Relaxed structures: amorphous Si52La31B17 oxide

A learned potential made each cell by melting and quenching, and DFT then relaxed it at 0 K.

A cell of the glass, with its volume free (B6La12O65Si19), relaxed in r2SCAN+rVV10:
102
Lattice="11.4334 0 0 0 11.4334 0 0 0 11.4334" pbc="T T T"
O 8.571 7.873 0.215
Si 0.572 8.597 0.152
O 6.188 2.8 0.381
O 9.144 1.504 0.477
O 10.672 5.237 0.498
O 10.979 9.698 0.602
La 8.905 10.256 0.912
B 3.126 2.222 0.964
O 1.873 2.846 1.039
O 3.711 8.347 1.097
O 1.154 7.781 1.502
Si 9.372 2.227 1.905
O 10.944 2.694 1.902
La 8.899 6.164 1.888
O 3.877 1.928 2.008
O 8.454 3.526 2.126
La 1.256 5.092 2.105
Si 0.975 2.146 2.321
Si 2.563 8.179 2.271
O 1.327 0.622 2.425
O 3.931 4.825 2.41
La 5.924 3.25 2.486
O 6.836 5.566 2.903
O 8.777 8.538 2.87
O 9.208 1.051 3.07
O 2.794 6.775 3.13
B 3.888 5.862 3.206
O 2.544 9.406 3.232
La 3.349 0.067 3.378
O 10.802 5.711 3.378
O 1.394 3.141 3.531
O 5.722 1.163 3.727
O 7.162 10.404 3.825
Si 7.853 8.934 4.104
Si 6.355 6.304 4.226
O 4.728 6.202 4.26
O 6.65 7.871 4.272
Si 6.643 0.274 4.659
Si 9.458 1.087 4.709
B 10.466 5.512 4.682
O 9.083 5.791 4.95
O 10.075 11.062 5.14
O 10.335 2.291 5.205
O 2.331 0.872 5.285
O 7.903 1.09 5.332
O 3.204 4.351 5.596
O 6.839 5.579 5.624
O 8.519 8.999 5.593
O 11.306 5.194 5.694
La 1.04 2.973 5.819
O 4.317 9.003 5.802
B 8.195 5.424 5.962
O 5.798 11.266 6
O 1.484 9.938 6.168
La 3.418 6.897 6.304
Si 9.629 9.974 6.251
B 0.791 8.872 6.615
O 10.829 8.936 6.64
Si 2.112 11.374 6.572
Si 4.807 10.165 6.747
Si 3.856 3.787 6.968
O 1.309 7.688 7.011
O 5.397 3.25 7.083
O 8.522 5.091 7.215
O 3.538 11.049 7.28
O 1 0.74 7.462
O 2.749 2.798 7.647
La 10.51 6.574 7.645
O 9.068 10.658 7.583
O 5.186 7.264 7.804
La 6.63 1.37 8.032
O 3.776 5.12 7.97
O 5.733 9.782 8.059
La 6.286 5.239 8.5
O 8.97 1.45 8.809
O 9.092 7.663 8.912
Si 5.507 8.393 8.896
Si 0.795 0.852 9.107
Si 9.404 11.322 9.059
O 11.255 5.103 9.323
O 4.951 0.789 9.356
O 11.005 11.242 9.396
O 0.462 2.349 9.581
O 7.03 3.122 9.603
O 2.219 0.291 9.671
La 2.587 3.842 9.771
O 6.67 7.766 9.813
O 4.24 8.599 9.89
O 4.991 4.147 10.211
Si 8.213 7.259 10.193
O 8.486 10.624 10.156
Si 3.704 0.529 10.291
La 9.427 3.239 10.252
O 8.106 5.616 10.32
B 6.025 3.325 10.598
O 11.414 7.444 10.585
Si 0.161 5.83 10.731
O 1.889 9.176 10.844
O 3.491 1.944 11.101
O 1.693 5.496 11.17
Si 3.467 9.2 11.155
O 3.934 10.753 11.388

A cell of the glass, with its volume free (B7La11O65Si19), relaxed in r2SCAN+rVV10:
102
Lattice="11.2836 0 0 0 11.2836 0 0 0 11.2836" pbc="T T T"
O 5.447 0.976 0.118
O 4.044 6.894 0.119
O 10.07 7.292 0.116
Si 7.215 4.392 0.272
O 8.367 9.568 0.342
La 3.277 2.289 0.448
Si 4.46 5.353 0.372
Si 9.805 8.897 0.359
O 0.572 1.033 0.71
O 11.133 4.91 0.762
O 6.057 5.423 0.776
O 8.635 4.832 0.939
O 1.363 7.124 0.885
Si 9.933 3.802 1.048
O 6.786 3.03 1.095
Si 11.212 6.51 1.064
Si 6.087 1.606 1.446
La 2.904 8.909 1.39
O 3.758 4.47 1.508
La 9.672 0.615 1.715
O 10.393 9.258 1.882
O 2.728 0.1 1.979
Si 1.321 0.847 2.146
O 7.221 0.677 2.164
O 9.929 3.028 2.444
O 4.872 1.909 2.467
O 1.836 2.404 2.506
O 10.703 6.785 2.647
O 0.227 0.247 3.148
O 4.184 7.238 3.114
Si 11.043 8.376 3.111
O 1.338 8.486 3.318
La 5.529 4.135 3.432
O 4.2 9.603 3.402
B 4.762 8.367 3.603
Si 7.469 0.929 3.872
O 9.005 0.5 3.969
O 7.604 5.362 3.989
Si 1.949 3.033 4.074
O 6.999 2.405 4.174
O 3.375 3.787 4.239
O 0.849 4.206 4.173
La 2.207 6.255 4.157
La 3.951 0.531 4.318
O 5.976 8.348 4.325
La 9.904 4.723 4.518
O 10.269 8.789 4.498
O 6.496 11.037 4.467
O 1.818 1.673 4.961
B 7.113 5.986 5.078
Si 6.287 9.631 5.267
O 5.8 5.657 5.426
O 0.074 6.591 5.416
La 10.92 0.42 5.531
O 10.033 2.61 5.809
O 7.936 6.74 5.87
Si 10.886 8.048 5.86
O 3.353 6.483 6.018
O 4.835 1.672 6.106
O 4.932 10.04 6.109
O 7.554 9.321 6.191
O 0.787 9.073 6.331
Si 4.783 6.207 6.623
B 9.488 3.208 6.884
O 9.378 4.57 6.947
Si 8.151 7.982 6.897
O 9.761 8.086 7.029
O 9.306 0.168 7.159
O 5.489 7.507 7.236
Si 5.208 1.454 7.626
O 3.003 9.329 7.712
Si 4.463 9.969 7.676
O 4.876 5.076 7.767
Si 1.403 9.625 7.752
O 0.955 11.174 7.835
O 6.777 1.014 7.91
O 8.995 2.558 8.045
Si 8.391 1.001 8.158
O 4.387 0.185 8.281
O 2.515 4.142 8.35
O 7.555 7.807 8.393
B 6.083 7.888 8.492
O 4.798 2.641 8.648
O 5.672 9.344 8.569
O 0.223 3.446 8.731
Si 4.101 4.087 8.724
B 1.559 3.362 8.962
O 0.792 8.739 8.971
La 9.502 4.718 9.286
O 8.638 0.54 9.698
La 11.184 1.128 9.662
O 5.601 7.237 9.672
O 1.976 2.387 9.859
O 7.411 4.298 9.986
B 0.792 9.402 10.192
O 4.22 4.416 10.328
La 6.671 10.513 10.376
O 10.762 9.761 10.638
B 4.949 7.767 10.738
O 1.851 9.888 10.805
O 9.875 2.814 11.054
O 5.027 9.009 11.257

A cell of the glass, with its volume free (B6La10O62Si19), relaxed in r2SCAN+rVV10:
97
Lattice="11.0642 0 0 0 11.0642 0 0 0 11.0642" pbc="T T T"
O 7.92 0.025 0.069
O 6.141 1.547 0.127
O 5.004 4.625 0.103
O 9.112 8.813 0.081
Si 0.845 4.975 0.32
La 6.692 8.62 0.436
B 7.496 1.296 0.496
O 2.727 9.93 0.49
O 10.661 6.073 0.711
Si 9.086 10.245 0.883
O 10.521 10.9 0.946
O 1.724 1.391 1
O 8.212 2.138 1.198
La 10.708 2.193 1.517
O 1.396 4.441 1.726
O 3.929 7.943 1.723
Si 3.532 9.515 1.834
La 5.226 3.429 1.946
O 0.642 8.438 1.991
O 4.861 10.422 2.038
Si 9.858 5.834 2.144
O 8.412 6.623 2.079
O 8.32 9.81 2.272
O 6.158 7.071 2.443
O 9.828 4.278 2.524
O 6.91 4.784 2.758
B 7.213 6.135 2.839
Si 4.592 6.857 2.82
O 3.967 5.394 2.883
O 4.056 1.453 2.974
B 4.728 0.311 3.087
O 2.607 9.763 3.17
Si 1.396 8.664 3.348
O 10.575 6.535 3.439
O 1.158 2.372 3.814
La 9.174 8.464 3.784
O 9.718 1.674 3.992
La 1.253 4.811 3.954
O 6.593 2.109 4.058
O 2.055 7.361 4.1
O 7.596 6.45 4.322
O 4.405 7.501 4.35
O 5.208 10.959 4.322
La 8.308 3.629 4.385
O 0.365 9.288 4.465
B 3.214 7.053 4.82
Si 10.964 2.161 4.877
Si 6.148 1.015 5.111
La 2.696 1.073 5.253
O 10.614 3.672 5.465
O 7.417 8.599 5.684
O 3.016 6.168 5.828
O 7.265 0.126 5.893
Si 7.499 6.955 5.851
O 0.548 1.325 6.108
O 2.36 3.632 6.082
Si 0.598 9.119 6.109
O 5.144 1.666 6.236
O 9.033 6.723 6.326
O 0.427 7.527 6.448
O 7.396 4.014 6.487
O 2.008 9.764 6.453
O 10.241 9.76 6.635
Si 3.229 4.812 6.732
Si 6.929 9.816 6.71
O 4.758 4.406 6.81
O 6.377 6.418 6.837
O 5.412 9.634 7.11
Si 6.274 4.804 7.264
Si 10.306 6.798 7.338
B 4.718 1.282 7.512
O 3.424 0.872 7.572
La 0.432 3.342 7.97
O 10.721 5.449 7.998
O 7.963 9.747 7.988
Si 9.538 9.468 8.081
O 2.524 5.157 8.188
La 3.544 9.62 8.351
O 9.885 7.916 8.489
O 5.58 1.274 8.582
O 6.264 4.738 8.867
O 2.088 7.835 8.933
O 10.807 1.516 9.146
O 10.382 10.241 9.205
Si 2.701 6.381 9.293
B 0.14 0.299 9.353
O 4.302 6.542 9.459
O 1.436 10.938 9.752
Si 5.274 0.69 10.094
Si 5.58 5.613 10.059
O 5.365 10.139 10.114
O 3.713 1.042 10.395
O 0.346 3.801 10.443
O 6.626 6.73 10.525
O 1.878 6.027 10.65
La 0.322 8.393 10.786
Si 2.356 0.431 11.028

A cell of the glass, with its volume free (B6La12O65Si19), relaxed in r2SCAN+rVV10:
102
Lattice="11.2976 0 0 0 11.2976 0 0 0 11.2976" pbc="T T T"
O 8.095 4.409 0.025
La 2.359 8.25 0.098
Si 10.806 6.784 0.175
La 7.939 9.144 0.162
O 0.537 10.025 0.331
O 9.255 7.138 0.448
O 1.967 3.883 0.556
O 10.098 1.708 0.739
O 6.453 6.99 0.786
O 4.955 0.517 0.894
O 6.025 3.316 1.237
O 7.555 11.12 1.257
La 3.449 2.353 1.385
O 1.953 0.691 1.527
O 0.349 7.056 1.577
O 5.733 9.434 1.746
Si 0.927 10.821 1.676
Si 6.057 11.082 1.793
O 3.715 7.527 1.948
Si 10.298 1.452 2.34
B 5.57 4.036 2.35
O 4.362 4.569 2.389
La 7.885 6.344 2.394
La 2.185 5.573 2.475
O 10.844 11.199 2.499
O 8.727 8.512 2.601
Si 4.937 8.292 2.651
O 1.618 9.663 2.692
O 0.103 2.489 2.883
O 6.554 4.257 3.319
O 5.973 0.165 3.408
O 9.065 1.682 3.367
O 2.146 3.413 3.432
O 6.086 7.508 3.469
La 10.833 8.122 3.486
O 4.637 2.171 3.585
O 4.163 9.336 3.706
B 1.163 2.492 3.762
Si 2.597 9.402 3.986
B 5.194 1.084 4.122
O 0.156 5.813 4.151
O 1.99 7.932 4.401
La 7.385 9.393 4.529
O 1.342 1.721 4.861
Si 6.905 4.071 4.893
Si 8.74 1.521 4.967
O 7.903 5.338 5.004
O 9.15 7.576 5.03
O 7.491 2.605 5.208
O 2.314 10.366 5.245
O 8.293 0.029 5.304
O 3.2 5.861 5.349
O 4.968 0.881 5.472
La 3.328 3.456 5.478
Si 0.239 5.393 5.74
Si 2.378 7.129 5.846
O 5.632 4.278 5.892
Si 8.814 6.306 5.966
O 9.741 1.953 6.186
O 0.988 4.04 6.154
O 5.923 9.717 6.176
O 10.042 5.371 6.395
O 0.937 6.712 6.468
Si 5.293 11.083 6.647
O 2.924 8.347 6.803
Si 2.545 9.949 6.834
La 0.612 1.809 7.093
O 8.027 6.88 7.236
B 5.759 4.172 7.332
O 3.826 10.808 7.388
O 1.202 10.383 7.611
O 2.75 2.452 7.704
O 6.125 0.614 7.781
O 6.977 4.002 7.815
O 4.54 4.161 7.965
La 7.963 1.971 8.104
Si 8.426 7.018 8.805
Si 3.384 3.378 8.888
O 9.113 8.446 9.141
O 9.219 5.63 9.182
La 10.999 9.881 9.371
O 2.356 4.471 9.501
O 0.23 1.134 9.604
O 7.03 6.973 9.589
La 4.919 0.436 9.824
O 9.138 0.398 9.823
O 9.716 3.051 9.78
O 3.663 9.63 10.007
O 6.719 2.387 10.131
O 3.9 2.477 10.124
B 4.826 8.894 10.055
O 6.025 9.521 10.087
O 4.633 7.504 10.242
O 0.239 7.677 10.331
Si 10.18 1.532 10.405
Si 9.447 4.574 10.384
O 5.635 4.935 10.552
Si 5.905 6.532 10.639
B 2.203 4.777 10.859
Si 6.605 3.686 11.045
O 10.724 5.132 11.219
O 2.366 6.056 11.28

A cell of the glass, with its volume free (B7La11O65Si19), relaxed in r2SCAN+rVV10:
102
Lattice="11.1537 0 0 0 11.1537 0 0 0 11.1537" pbc="T T T"
O 6.439 5.86 0.107
O 4.467 1.235 0.23
B 3.491 8.775 0.171
O 0.633 6.947 0.36
B 8.022 9.5 0.398
O 8.238 4.295 0.461
B 1.151 8.208 0.514
Si 5.168 4.922 0.584
O 3.968 5.986 0.578
O 8.874 1.235 0.816
Si 3.066 1.841 0.828
O 7.632 8.567 1.31
O 0.618 9.142 1.344
La 10.975 0.447 1.364
O 2.21 0.672 1.547
La 9.785 7.525 1.549
O 3.746 8.909 1.477
O 3.285 3.047 1.853
La 5.62 7.556 1.913
Si 8.496 4.601 2.013
O 10.167 4.946 2.118
O 5.556 4.576 2.152
O 0.237 2.631 2.592
O 7.957 5.992 2.588
O 8.19 3.315 2.964
Si 11.09 4.074 3.14
O 3.737 5.952 3.409
La 2.504 9.623 3.408
O 1.571 7.465 3.534
O 1.291 4.787 3.639
Si 4.9 4.779 3.646
O 0.639 0.201 3.739
O 9.624 10.115 3.707
La 2.457 2.17 3.804
O 4.922 8.598 3.913
O 4.079 0.437 3.994
O 8.853 7.956 3.989
B 8.565 9.268 3.991
Si 2.217 6.123 4.062
O 7.318 9.789 4.174
O 9.395 1.402 4.39
Si 8.848 2.879 4.372
Si 10.405 0.127 4.532
O 4.218 3.645 4.535
O 10.098 3.983 4.549
O 6.018 5.499 4.623
Si 5.994 9.191 4.921
O 6.267 1.577 5.222
La 8.361 6.116 5.185
Si 4.909 0.627 5.341
O 7.825 3.308 5.588
O 2.399 5.881 5.663
O 2.377 9.781 5.705
O 1.215 2.097 5.905
B 6.585 2.715 5.877
O 6.543 7.964 5.898
O 5.445 10.352 5.9
O 10.612 11.123 6.135
O 10.629 6.565 6.158
O 3.975 1.385 6.448
La 4.449 5.629 6.58
Si 0.449 1.096 6.901
O 5.793 3.288 6.857
La 0.642 4.286 6.957
Si 1.995 9.74 7.227
Si 7.121 8.27 7.43
O 8.222 9.398 7.431
Si 4.372 2.579 7.467
Si 0.049 7.213 7.523
O 0.682 8.743 7.51
O 3.329 3.801 7.59
O 7.722 6.753 7.685
O 1.334 0.023 7.805
O 10.664 2.067 7.764
O 9.747 4.919 8.109
O 1.166 6.247 8.187
O 3.235 9.316 8.19
O 5.833 8.595 8.307
O 3.953 6.78 8.638
O 9.965 7.44 8.601
La 9.914 10.002 8.718
O 4.786 1.879 8.845
Si 8.825 6.093 8.833
Si 4.339 8.335 8.866
O 8.72 0.659 9.419
O 7.662 4.852 9.37
La 9.407 3.005 9.58
O 0.722 3.821 9.582
B 1.083 2.661 10.246
La 2.231 5.681 10.174
Si 5.264 2.173 10.351
O 4.536 8.731 10.442
O 6.84 1.931 10.491
O 8.711 6.456 10.515
O 0.142 1.734 10.571
O 2.389 2.543 10.636
O 4.976 3.741 10.672
B 7.688 5.372 10.712
Si 7.886 0.726 10.825
O 2.238 8.47 10.811
O 9.34 9.493 11.113
O 7.134 10.474 11.145
